Relaxed crystal structures

BaCu2SnSe4 (I222), relaxed in r2SCAN:
{"group": "I222", "cell": {"a": 6.673, "b": 7.807, "c": 8.456}, "sites": [["Ba", "2a", 0, 0, 0], ["Sn", "2c", 0, 0, 0.5], ["Cu", "4j", 0, 0.5, 0.1541], ["Se", "8k", 0.2288, 0.1798, 0.3235]]}

CaCu2SnSe4 (I222), relaxed in r2SCAN:
{"group": "I222", "cell": {"a": 6.704, "b": 7.735, "c": 7.623}, "sites": [["Ca", "2a", 0, 0, 0], ["Sn", "2c", 0, 0, 0.5], ["Cu", "4j", 0, 0.5, 0.1721], ["Se", "8k", 0.2267, 0.1783, 0.3013]]}

TlCuSnS3 (Cmcm), relaxed in r2SCAN:
{"group": "Cmcm", "cell": {"a": 3.755, "b": 13.605, "c": 10.382}, "sites": [["Tl", "4c", 0, 0.7249, 0.25], ["Cu", "4c", 0, 0.4286, 0.25], ["Sn", "4a", 0, 0, 0], ["S", "4c", 0, 0.0428, 0.25], ["S", "8f", 0, 0.3737, 0.0438]]}

Cs2Cu2SnO4 (C2), relaxed in r2SCAN:
{"group": "C2", "cell": {"a": 6.791, "b": 12.532, "c": 5.004, "beta": 107.14}, "sites": [["Sn", "2a", 0, 0, 0], ["Cu", "2b", 0, 0.1105, 0.5], ["Cu", "2b", 0, 0.897, 0.5], ["Cs", "2a", 0, 0.3252, 0], ["Cs", "2b", 0, 0.6101, 0.5], ["O", "4c", 0.171, 0.1023, 0.8576], ["O", "4c", 0.1793, 0.9057, 0.2928]]}

K6Cu2SnAs4 (I222), relaxed in r2SCAN:
{"group": "I222", "cell": {"a": 15.785, "b": 7.105, "c": 7.088}, "sites": [["Sn", "2a", 0, 0, 0], ["Cu", "4f", 0.0808, 0, 0.5], ["K", "2d", 0, 0.5, 0], ["K", "2b", 0.5, 0, 0], ["K", "8k", 0.1868, 0.7453, 0.7999], ["As", "8k", 0.1048, 0.1893, 0.7641]]}

PbCu2Sn3S8 (R-3m), relaxed in r2SCAN:
{"group": "R-3m", "cell": {"a": 7.442, "c": 21.552}, "sites": [["Pb", "3a", 0, 0, 0], ["Sn", "9d", 0.5, 0, 0.5], ["Cu", "6c", 0, 0, 0.4361], ["S", "6c", 0, 0, 0.2343], ["S", "18h", 0.1624, 0.8376, 0.0983]]}

Tl2Cu2Sn3Se8 (C2/m), relaxed in r2SCAN:
{"group": "C2/m", "cell": {"a": 13.53, "b": 7.828, "c": 9.281, "beta": 119.21}, "sites": [["Sn", "2b", 0, 0.5, 0], ["Sn", "4e", 0.25, 0.25, 0], ["Tl", "2c", 0, 0, 0.5], ["Tl", "2d", 0, 0.5, 0.5], ["Cu", "4i", 0.0558, 0, 0.1632], ["Se", "4i", 0.237, 0, 0.1931], ["Se", "4i", 0.7317, 0, 0.1955], ["Se", "8j", 0.9801, 0.2567, 0.1944]]}

Tl2Cu2Sn3Se8 (C2/m), relaxed in r2SCAN:
{"group": "C2/m", "cell": {"a": 13.453, "b": 7.849, "c": 9.16, "beta": 119.81}, "sites": [["Sn", "2b", 0, 0.5, 0], ["Sn", "4e", 0.25, 0.25, 0], ["Tl", "4f", 0.25, 0.25, 0.5], ["Cu", "4i", 0.0516, 0, 0.1647], ["Se", "4i", 0.237, 0, 0.1981], ["Se", "4i", 0.7356, 0, 0.2006], ["Se", "8j", 0.98, 0.26, 0.1999]]}

Cs2Cu2SnS4 (C2), relaxed in r2SCAN:
{"group": "C2", "cell": {"a": 7.784, "b": 12.925, "c": 5.946, "beta": 112.44}, "sites": [["Sn", "2a", 0, 0, 0], ["Cu", "2b", 0, 0.113, 0.5], ["Cu", "2b", 0, 0.9098, 0.5], ["Cs", "2a", 0, 0.3568, 0], ["Cs", "2b", 0, 0.6317, 0.5], ["S", "4c", 0.1936, 0.1134, 0.8705], ["S", "4c", 0.1981, 0.8933, 0.3323]]}

Cs2Cu2SnS4 (Ibam), relaxed in r2SCAN:
{"group": "Ibam", "cell": {"a": 5.606, "b": 11.7, "c": 14.214}, "sites": [["Sn", "4a", 0, 0, 0.25], ["Cu", "8g", 0, 0.2761, 0.25], ["Cs", "8j", 0.727, 0.1251, 0], ["S", "16k", 0.2273, 0.1328, 0.1547]]}

Cs2Cu2SnS4 (Fddd), relaxed in r2SCAN:
{"group": "Fddd", "origin": 1, "cell": {"a": 5.955, "b": 14.485, "c": 24.921}, "sites": [["Sn", "8a", 0, 0, 0], ["Cu", "16g", 0, 0, 0.4449], ["Cs", "16g", 0, 0, 0.1811], ["S", "32h", 0.7717, 0.0971, 0.0574]]}
